Relaxed surfaces of UHf23O23CN16 (Pm)

Miller indices refer to the conventional cell with roughly a = 10.5 Å, b = 8.1 Å, c = 10.5 Å, beta = 90.1°. A slab's termination, or an adsorbate's site, needn't be the most stable one. Unless it was free, the lattice is the bulk crystal's, which may come from another functional.

A (001) slab (1 C, 23 Hf, 16 N, 23 O and 1 U atoms), relaxed in r2SCAN with the first 28 atoms held:
64
Lattice="8.0902 0 0 0 10.551 0 0 0 25.0771" pbc="T T F"
N 0 1.808 10.468
N 4.045 1.786 10.467
N 0 8.733 10.457
N 4.045 8.767 10.461
Hf 2.037 5.258 10.566
Hf 6.054 5.258 10.566
Hf 2.027 2.042 11.04
Hf 6.063 2.042 11.04
Hf 2.059 8.566 11.076
Hf 6.031 8.566 11.076
O 2.056 3.861 12.115
O 6.034 3.861 12.115
O 2.141 6.738 12.094
O 5.949 6.738 12.094
O 2.033 1.424 13.031
O 6.057 1.424 13.031
O 2.011 9.172 13.025
O 6.079 9.172 13.025
Hf 2.028 3.244 14.076
Hf 6.062 3.244 14.076
Hf 2.037 7.324 14.063
Hf 6.054 7.324 14.063
Hf 2.025 0.03 14.592
Hf 6.065 0.03 14.592
N 0 3.472 14.641
N 0 7.1 14.612
N 4.045 3.482 14.669
N 4.045 7.099 14.669
O 0 1.524 7.81
O 4.045 1.543 7.769
O 0 9.008 7.804
O 4.045 9.04 7.762
U 0 7.276 8.787
Hf 0 3.147 8.922
Hf 4.045 3.108 8.912
Hf 4.045 7.473 8.895
Hf 0 0.044 9.15
Hf 4.045 0.025 9.062
N 2.04 3.433 9.416
N 6.05 3.433 9.416
N 2.031 7.165 9.371
N 6.059 7.165 9.371
O 4.045 5.319 9.755
C 0 5.404 9.797
O 2.027 0.012 9.871
O 6.063 0.012 9.871
O 0 0.022 15.197
O 4.045 0.024 15.201
O 2.024 5.296 15.252
O 6.066 5.296 15.252
N 2.025 8.753 15.729
N 6.065 8.753 15.729
N 2.023 1.833 15.754
N 6.067 1.833 15.754
Hf 0 5.295 16.028
Hf 4.045 5.296 16.055
Hf 0 2.201 16.217
Hf 4.045 2.201 16.23
Hf 0 8.39 16.182
Hf 4.045 8.392 16.218
O 0 3.779 17.33
O 0 6.823 17.313
O 4.045 6.823 17.347
O 4.045 3.773 17.353

A (001) slab (1 C, 23 Hf, 16 N, 23 O and 1 U atoms), relaxed in r2SCAN with the first 28 atoms held:
64
Lattice="8.0902 0 0 0 10.551 0 0 0 25.0544" pbc="T T F"
N 2.02 1.823 10.428
N 6.07 1.823 10.428
Hf 0 5.274 10.434
N 2.027 8.761 10.4
N 6.063 8.761 10.4
Hf 4.045 5.289 10.485
Hf 0 8.551 10.937
Hf 0 2.062 11.024
Hf 4.045 2.057 11.006
Hf 4.045 8.54 10.991
O 0 3.889 12.039
O 0 6.704 11.953
O 4.045 3.885 12.052
O 4.045 6.713 12.051
O 0 9.167 12.94
O 0 1.431 12.977
O 4.045 1.441 12.976
O 4.045 9.167 12.963
Hf 4.045 3.276 14.031
Hf 4.045 7.337 14.012
Hf 0 3.363 14.068
U 0 7.261 14.052
Hf 4.045 0.043 14.528
Hf 0 0.085 14.525
N 2.048 3.465 14.643
N 6.042 3.465 14.643
N 2.033 7.176 14.608
N 6.057 7.176 14.608
O 2.036 1.545 7.727
O 6.055 1.545 7.727
O 2.043 9.046 7.716
O 6.047 9.046 7.716
Hf 2.033 7.473 8.836
Hf 6.057 7.473 8.836
Hf 2.026 3.107 8.862
Hf 6.065 3.107 8.862
Hf 2.029 0.018 9.013
Hf 6.062 0.018 9.013
N 0 3.465 9.312
N 4.045 3.476 9.339
N 0 7.11 9.285
N 4.045 7.103 9.328
O 0 0 9.785
O 4.045 0.018 9.808
O 2.027 5.29 9.857
O 6.063 5.29 9.857
O 2.015 0.006 15.148
O 6.075 0.006 15.148
O 4.045 5.34 15.095
C 0 5.399 15.165
N 0 1.829 15.713
N 4.045 1.807 15.713
N 0 8.73 15.699
N 4.045 8.778 15.695
Hf 2.038 5.292 16.036
Hf 6.052 5.292 16.036
Hf 2.028 2.203 16.192
Hf 6.062 2.203 16.192
Hf 2.065 8.44 16.222
Hf 6.025 8.44 16.222
O 2.053 3.765 17.328
O 6.037 3.765 17.328
O 2.147 6.867 17.311
O 5.943 6.867 17.311

A (021) slab (3 C, 69 Hf, 48 N, 69 O and 3 U atoms), relaxed in r2SCAN with the first 64 atoms held:
192
Lattice="10.551 0 0 0.0416 22.5884 0 0 0 25.2693" pbc="T T F"
N 3.396 0.217 11.491
N 7.107 0.18 11.49
N 3.471 5.905 11.487
N 7.1 5.878 11.497
N 3.417 11.519 11.51
N 7.128 11.492 11.537
N 3.494 17.146 11.507
N 7.11 17.146 11.507
O 10.559 5.347 11.701
O 0.021 10.992 11.696
O 10.57 16.63 11.705
O 0.042 22.29 11.706
Hf 5.298 4.843 11.894
Hf 5.314 10.412 11.939
Hf 5.303 16.089 11.913
Hf 5.335 21.696 11.913
Hf 8.509 4.292 12.105
Hf 2.021 4.374 12.074
Hf 2.006 9.944 12.143
Hf 8.53 9.966 12.1
Hf 2.053 15.617 12.094
Hf 8.535 15.603 12.099
Hf 2.027 21.212 12.075
Hf 8.551 21.257 12.092
O 3.867 3.424 12.438
O 3.854 20.232 12.363
O 6.732 20.243 12.45
O 6.683 3.344 12.469
O 6.711 8.973 12.512
O 3.88 14.628 12.473
O 6.708 14.627 12.474
O 3.833 9.023 12.584
O 1.404 2.504 12.792
O 9.141 2.469 12.805
O 1.4 8.107 12.796
O 9.147 8.11 12.819
O 1.425 13.776 12.8
O 9.151 13.764 12.805
O 1.421 19.409 12.817
O 9.168 19.396 12.799
Hf 7.208 1.45 13.196
U 3.311 1.465 13.19
Hf 3.248 7.146 13.192
Hf 7.328 7.131 13.188
Hf 3.256 12.797 13.176
Hf 7.317 12.779 13.182
Hf 3.269 18.431 13.166
Hf 7.348 18.422 13.178
Hf 10.486 1.023 13.359
Hf 10.542 6.648 13.371
Hf 10.549 12.315 13.36
Hf 10.563 17.941 13.366
O 5.249 11.884 13.526
C 5.187 0.474 13.57
O 5.278 6.126 13.573
O 5.299 17.417 13.565
N 1.811 5.601 13.775
N 8.749 5.572 13.778
N 1.805 11.23 13.777
N 8.786 11.224 13.779
N 1.831 16.891 13.766
N 8.77 16.868 13.783
N 1.859 22.527 13.775
N 8.785 22.517 13.779
N 7.139 9.901 7.736
N 3.453 4.278 7.772
N 7.098 4.279 7.784
N 3.381 9.971 7.794
N 3.478 15.646 7.774
N 7.141 15.612 7.776
N 3.471 21.228 7.758
N 7.129 21.228 7.781
O 10.545 3.658 8.045
O 10.552 9.304 8.049
O 10.57 14.992 8.031
O 10.581 20.615 8.03
Hf 5.326 8.973 8.194
Hf 5.325 14.726 8.235
Hf 5.276 3.375 8.266
Hf 5.303 20.331 8.262
Hf 2.017 2.949 8.421
Hf 8.53 2.94 8.428
Hf 1.957 8.547 8.417
Hf 8.529 8.586 8.435
Hf 8.548 14.231 8.442
Hf 2.023 14.307 8.38
Hf 2.038 19.888 8.411
Hf 8.563 19.892 8.424
O 3.808 7.447 8.513
O 3.891 13.215 8.59
O 3.863 1.849 8.733
O 6.676 1.848 8.73
O 6.702 13.173 8.741
O 3.893 18.809 8.732
O 6.705 18.803 8.744
O 6.692 7.483 8.754
O 1.406 0.954 8.915
O 9.123 0.953 8.936
O 9.14 6.578 8.917
O 1.417 12.303 8.948
O 9.157 12.258 8.932
O 1.396 6.614 8.996
O 1.44 17.913 8.955
O 9.16 17.908 8.951
Hf 3.238 0.018 9.316
Hf 3.263 5.682 9.323
Hf 7.285 0.024 9.356
Hf 7.31 5.665 9.352
U 3.343 11.304 9.364
Hf 7.212 11.278 9.372
Hf 3.278 16.99 9.361
Hf 7.331 16.979 9.363
Hf 10.541 5.158 9.543
Hf 10.509 10.843 9.538
Hf 10.569 16.477 9.544
Hf 10.578 22.119 9.524
O 5.271 4.658 9.811
C 5.218 10.272 9.799
O 5.306 15.945 9.823
O 5.28 21.644 9.78
N 1.817 4.101 10.012
N 8.74 4.077 10.034
N 1.835 9.722 10.021
N 8.747 9.744 10.027
N 1.835 15.396 10.015
N 8.768 15.389 10.03
N 1.837 21.029 10.013
N 8.788 21.027 10.021
N 7.104 12.976 15.246
N 3.488 18.667 15.24
N 7.125 18.67 15.242
N 3.408 1.727 15.296
N 7.112 1.704 15.29
N 3.465 7.339 15.262
N 7.09 7.343 15.256
N 3.423 12.998 15.305
O 10.57 12.485 15.433
O 0.006 1.174 15.454
O 10.549 6.809 15.453
O 0.038 18.105 15.452
Hf 5.279 6.268 15.742
Hf 5.267 11.903 15.736
Hf 5.325 17.599 15.713
Hf 5.289 0.607 15.769
Hf 8.526 0.139 15.937
Hf 2.02 5.776 15.931
Hf 8.529 5.772 15.931
Hf 2.034 11.395 15.878
Hf 8.52 11.41 15.914
Hf 2.048 17.105 15.904
Hf 8.555 17.064 15.926
Hf 1.998 0.13 15.994
O 3.84 10.43 16.244
O 3.855 4.832 16.327
O 6.695 4.838 16.332
O 6.707 10.456 16.304
O 6.729 16.148 16.29
O 3.896 16.16 16.264
O 3.865 21.809 16.44
O 6.747 21.782 16.378
O 1.409 3.966 16.617
O 9.144 3.951 16.57
O 1.402 9.601 16.586
O 9.149 9.588 16.554
O 9.216 15.269 16.553
O 1.423 20.885 16.551
O 9.185 20.887 16.557
O 1.468 15.28 16.696
Hf 7.256 14.136 16.843
Hf 3.254 2.874 16.915
Hf 7.288 2.856 16.875
Hf 3.262 8.489 16.854
Hf 7.296 8.495 16.851
Hf 3.292 19.806 16.853
Hf 7.334 19.802 16.853
Hf 10.536 2.433 17.026
Hf 10.548 8.066 17.017
Hf 10.491 13.719 16.995
Hf 10.574 19.362 17.016
U 3.319 14.177 17.106
O 5.276 7.768 17.236
O 5.307 19.082 17.22
O 5.259 2.197 17.258
C 5.212 13.408 17.348
N 1.81 1.508 17.529
N 8.739 1.51 17.517
N 1.819 7.148 17.494
N 8.731 7.148 17.498
N 1.816 12.796 17.5
N 8.749 12.801 17.483
N 8.76 18.448 17.495
N 1.863 18.455 17.489

A (010) slab (2 C, 46 Hf, 32 N, 46 O and 2 U atoms), relaxed in r2SCAN with the first 64 atoms held:
128
Lattice="10.545 0 0 -0.0208 10.5509 0 0 0 29.6966" pbc="T T F"
O 7.922 0.003 11.755
O 0.419 1.405 11.755
N 3.165 1.824 11.755
Hf 8.96 2.018 11.755
U 1.527 3.314 11.755
N 7.317 3.465 11.755
O 9.973 3.866 11.755
C 2.586 5.193 11.755
Hf 8.451 5.294 11.755
O 10.053 6.682 11.755
N 7.339 7.094 11.755
Hf 1.537 7.211 11.755
Hf 9.034 8.506 11.755
N 3.163 8.75 11.755
O 0.441 9.142 11.755
Hf 1.987 10.49 11.755
O 2.65 0.006 13.772
O 5.735 1.391 13.766
N 8.424 1.806 13.783
Hf 3.784 1.993 13.814
Hf 6.769 3.241 13.792
N 2.084 3.4 13.788
Hf 3.268 5.3 13.792
O 7.855 5.273 13.782
O 4.814 6.7 13.811
N 2.112 7.111 13.803
Hf 6.774 7.32 13.783
Hf 3.735 8.516 13.782
N 8.438 8.745 13.775
O 5.725 9.138 13.789
Hf 7.284 10.535 13.78
O 4.798 3.822 13.896
O 0.443 1.405 15.8
N 3.169 1.79 15.8
Hf 9.014 2.029 15.8
Hf 1.488 3.238 15.8
N 7.374 3.467 15.8
O 10.07 3.858 15.8
O 2.461 5.233 15.8
Hf 8.502 5.278 15.8
O 10.066 6.686 15.8
N 7.367 7.083 15.8
Hf 1.499 7.299 15.8
Hf 9.017 8.512 15.8
N 3.161 8.771 15.8
O 0.44 9.131 15.8
Hf 1.99 10.532 15.8
O 7.912 10.544 15.8
O 4.798 3.822 17.704
O 2.65 0.006 17.828
O 5.735 1.391 17.834
N 8.424 1.806 17.818
Hf 3.784 1.993 17.786
Hf 6.769 3.241 17.809
N 2.084 3.4 17.813
Hf 3.268 5.3 17.809
O 7.855 5.273 17.819
O 4.814 6.7 17.789
N 2.112 7.111 17.797
Hf 6.774 7.32 17.817
Hf 3.735 8.516 17.818
N 8.438 8.745 17.825
O 5.725 9.138 17.812
Hf 7.284 10.535 17.82
O 0.419 1.44 7.477
O 10.108 6.706 7.581
O 0.393 9.132 7.646
N 3.06 1.793 7.714
N 7.505 3.473 7.712
O 10.13 3.855 7.728
O 2.325 5.264 7.695
N 7.479 7.076 7.745
N 3.03 8.772 7.709
O 8.144 10.545 7.744
Hf 8.985 2.029 7.821
Hf 1.571 3.263 7.761
Hf 8.547 5.284 7.849
Hf 1.552 7.298 7.802
Hf 8.956 8.533 7.826
Hf 1.957 10.544 7.822
Hf 3.789 1.991 9.617
O 4.781 3.838 9.581
O 5.764 1.401 9.676
N 8.47 1.824 9.734
Hf 6.762 3.265 9.654
N 2.054 3.401 9.697
Hf 3.239 5.298 9.661
O 4.776 6.712 9.661
N 2.06 7.129 9.707
Hf 6.752 7.301 9.677
Hf 3.74 8.546 9.665
N 8.47 8.73 9.747
O 5.743 9.146 9.679
Hf 7.304 10.543 9.67
O 2.606 0.01 9.752
O 7.88 5.268 9.754
O 7.899 0.004 19.82
N 3.216 1.826 19.84
N 7.265 3.448 19.836
N 7.311 7.108 19.833
N 3.205 8.725 19.839
O 0.442 1.39 19.895
Hf 8.972 1.992 19.901
U 1.528 3.348 19.886
O 9.929 3.85 19.89
C 2.665 5.211 19.855
Hf 8.43 5.283 19.894
O 10.042 6.665 19.89
Hf 1.547 7.185 19.908
Hf 9.066 8.516 19.888
O 0.483 9.132 19.878
Hf 2.01 10.498 19.893
O 5.674 1.37 21.722
Hf 7.256 10.52 21.736
Hf 3.731 1.932 21.775
Hf 6.783 3.238 21.757
N 2.174 3.4 21.8
Hf 3.311 5.314 21.827
O 7.617 5.272 21.833
Hf 6.857 7.291 21.764
Hf 3.721 8.512 21.75
N 8.342 8.745 21.818
O 2.878 10.539 21.84
N 8.274 1.806 21.872
O 4.882 6.693 21.865
N 2.247 7.098 21.915
O 5.706 9.114 22.102
O 4.813 3.747 22.247

A (101) slab (2 C, 46 Hf, 32 N, 46 O and 2 U atoms), relaxed in r2SCAN with the first 58 atoms held:
128
Lattice="8.0902 0 0 0 14.9318 0 0 0 30.3686" pbc="T T F"
Hf 2.037 6.029 11.939
Hf 6.054 6.029 11.939
O 2.141 8.156 11.975
O 5.949 8.156 11.975
Hf 4.045 3.365 12.104
Hf 0 3.453 12.069
N 2.048 3.931 12.404
N 6.042 3.931 12.404
O 0 1.314 12.66
O 4.045 1.321 12.652
Hf 2.037 9.962 12.956
Hf 6.054 9.962 12.956
N 2.027 12.146 13.111
N 6.063 12.146 13.111
N 0 10.191 13.502
N 4.045 10.23 13.544
Hf 0 12.376 13.639
Hf 4.045 12.406 13.685
O 2.056 6.134 14.022
O 6.034 6.134 14.022
N 0 3.517 14.306
N 4.045 3.501 14.321
Hf 2.027 4.087 14.546
Hf 6.063 4.087 14.546
O 0 14.227 14.622
O 4.045 14.243 14.638
Hf 4.045 1.427 14.739
Hf 0 1.455 14.707
O 2.017 1.862 15.207
O 6.073 1.862 15.207
O 2.027 9.294 15.161
O 6.063 9.294 15.161
Hf 0 9.701 15.598
Hf 4.045 9.748 15.623
O 0 11.787 15.663
O 4.045 11.861 15.726
Hf 2.028 7.082 15.846
Hf 6.062 7.082 15.846
N 0 7.642 16.085
N 4.045 7.67 16.098
O 2.033 5.056 16.391
O 6.057 5.056 16.391
Hf 4.045 13.688 16.674
N 4.045 0.969 16.838
U 0 13.662 16.756
N 0 0.943 16.858
N 2.033 13.996 17.21
N 6.057 13.996 17.21
Hf 2.059 1.261 17.415
Hf 6.031 1.261 17.415
O 0 9.854 17.712
O 4.045 9.86 17.724
N 2.02 7.254 18.031
N 6.07 7.254 18.031
Hf 0 7.844 18.283
Hf 4.045 7.827 18.274
O 2.011 3.067 18.367
O 6.079 3.067 18.367
O 2.025 2.005 7.877
O 6.065 2.005 7.877
O 0 4.383 8.231
O 4.045 4.455 8.198
Hf 0 2.348 8.34
Hf 4.045 2.44 8.323
Hf 2.031 14.619 8.58
Hf 6.06 14.619 8.58
N 0 0.226 8.658
N 4.045 0.257 8.671
O 2.038 12.698 8.918
O 6.052 12.698 8.918
U 0 6.183 9.237
Hf 4.045 6.114 9.3
N 4.045 8.305 9.299
N 0 8.273 9.371
N 2.027 6.47 9.751
N 6.063 6.47 9.751
Hf 2.106 8.634 9.99
Hf 5.984 8.634 9.99
O 0 2.371 10.305
O 4.045 2.412 10.291
N 2.022 14.781 10.613
N 6.069 14.781 10.613
Hf 0 0.333 10.908
Hf 4.045 0.336 10.88
O 2.03 10.501 10.875
O 6.06 10.501 10.875
Hf 2.029 12.571 10.938
Hf 6.061 12.571 10.938
O 4.045 5.492 11.299
C 0 5.618 11.37
O 0 13.068 11.42
O 4.045 13.09 11.422
Hf 2.019 5.173 18.475
Hf 6.071 5.173 18.475
O 4.045 12.99 18.843
O 0 5.612 18.905
O 4.045 5.618 18.902
C 0 13.099 18.871
O 2.118 0.735 19.455
O 5.972 0.735 19.455
Hf 4.045 10.841 19.534
Hf 0 10.931 19.492
Hf 2.031 13.552 19.54
Hf 6.059 13.552 19.54
N 2.045 11.312 19.811
N 6.046 11.312 19.811
O 0 8.728 20.079
O 4.045 8.74 20.079
Hf 2.03 2.608 20.432
Hf 6.061 2.608 20.432
N 2.023 4.774 20.512
N 6.067 4.774 20.512
Hf 0 5.04 21.033
Hf 4.045 5.045 21.034
N 0 2.913 21.084
N 4.045 2.931 21.105
O 2.047 13.375 21.523
O 6.043 13.375 21.523
N 0 10.884 21.722
N 4.045 10.871 21.737
Hf 2.02 11.427 21.835
Hf 6.07 11.427 21.835
Hf 0 8.692 22.045
Hf 4.045 8.69 22.063
O 0 6.68 22.158
O 4.045 6.685 22.162
O 2.023 9.113 22.498
O 6.068 9.113 22.498
